Relaxed structures: Im-3m W(110) on P4/mmm FePt(100)

3 cells of W(110) on 2 of FePt(100), with [1-1-1] along [010]; the film is strained by −0.3% and −4.1% in the plane and +1.8% along its normal. The learned potential PET-MAD placed the film on the substrate, for up to three pairs of terminations. DFT then relaxed up to 6 Å on each side of the interface, with the rest of the substrate held and the rest of the film rigid, and the same atoms of each slab alone.

The interface (Fe10Pt10W18), relaxed in r2SCAN+rVV10:
38
Lattice="2.7272 0 0 0 7.4183 0 0 0 40.32" pbc="T T F"
Pt 1.364 1.855 7.368
Pt 1.364 5.564 7.368
Fe 0 0 8.732
Fe 0 3.709 8.732
Pt 1.364 1.855 10.095
Pt 1.364 5.564 10.095
Fe 0 0 11.459
Fe 0 3.709 11.459
Pt 1.364 1.855 12.822
Pt 1.364 5.564 12.822
Fe 0 0 14.186
Fe 0 3.709 14.186
Pt 1.364 5.567 15.53
Pt 1.362 1.85 15.551
Fe 0.028 3.702 16.837
Fe 2.691 0.008 16.867
Pt 1.338 1.891 18.334
Pt 1.361 5.546 18.253
Fe 2.533 3.767 19.507
Fe 0.25 7.376 19.477
W 1.335 5.163 21.449
W 0.523 2.624 21.561
W 2.189 0.206 21.733
W 2.267 3.908 23.799
W 1.345 1.439 23.909
W 0.431 6.357 23.874
W 2.258 0.188 26.145
W 0.443 2.671 26.134
W 1.351 5.131 26.131
W 1.351 1.427 28.406
W 2.26 3.9 28.406
W 0.442 6.372 28.406
W 2.262 0.189 30.67
W 0.444 2.662 30.67
W 1.353 5.135 30.67
W 1.355 1.424 32.868
W 2.264 3.897 32.868
W 0.446 6.369 32.868

The strained slab of Im-3m W(110) alone (W18), relaxed in r2SCAN+rVV10:
18
Lattice="2.7272 0 0 0 7.4183 0 0 0 25.6" pbc="T T F"
W 2.252 0.196 7.196
W 0.434 2.669 7.196
W 1.343 5.142 7.196
W 1.343 1.434 9.39
W 2.252 3.906 9.39
W 0.434 6.379 9.39
W 2.252 0.198 11.676
W 0.433 2.671 11.676
W 1.343 5.144 11.676
W 1.342 1.435 13.939
W 2.251 3.907 13.939
W 0.433 6.38 13.939
W 2.253 0.197 16.203
W 0.435 2.67 16.203
W 1.344 5.142 16.203
W 1.345 1.432 18.401
W 2.255 3.904 18.401
W 0.436 6.377 18.401

The interface (Fe10Pt10W18), relaxed in r2SCAN+rVV10:
38
Lattice="2.7272 0 0 0 7.4183 0 0 0 40.32" pbc="T T F"
Fe 0 0 7.28
Fe 0 3.709 7.28
Pt 1.364 1.855 8.643
Pt 1.364 5.564 8.643
Fe 0 0 10.007
Fe 0 3.709 10.007
Pt 1.364 1.855 11.37
Pt 1.364 5.564 11.37
Fe 0 0 12.734
Fe 0 3.709 12.734
Pt 1.364 1.855 14.098
Pt 1.364 5.564 14.098
Fe 0.002 0.002 15.467
Fe 0.001 3.707 15.456
Pt 1.366 1.864 16.848
Pt 1.367 5.554 16.822
Fe 0.018 0.014 18.22
Fe 2.719 3.694 18.251
Pt 1.386 5.575 19.532
Pt 1.351 1.843 19.601
W 0.883 4.343 21.781
W 1.782 6.862 21.777
W 2.702 1.893 21.877
W 2.698 5.601 24.032
W 0.891 0.654 24.08
W 1.78 3.13 24.082
W 2.7 1.891 26.341
W 0.879 4.368 26.331
W 1.793 6.833 26.331
W 0.882 0.655 28.603
W 1.791 3.127 28.603
W 2.7 5.6 28.603
W 2.702 1.89 30.867
W 0.884 4.362 30.867
W 1.793 6.835 30.867
W 0.885 0.652 33.065
W 1.794 3.124 33.065
W 2.703 5.597 33.065
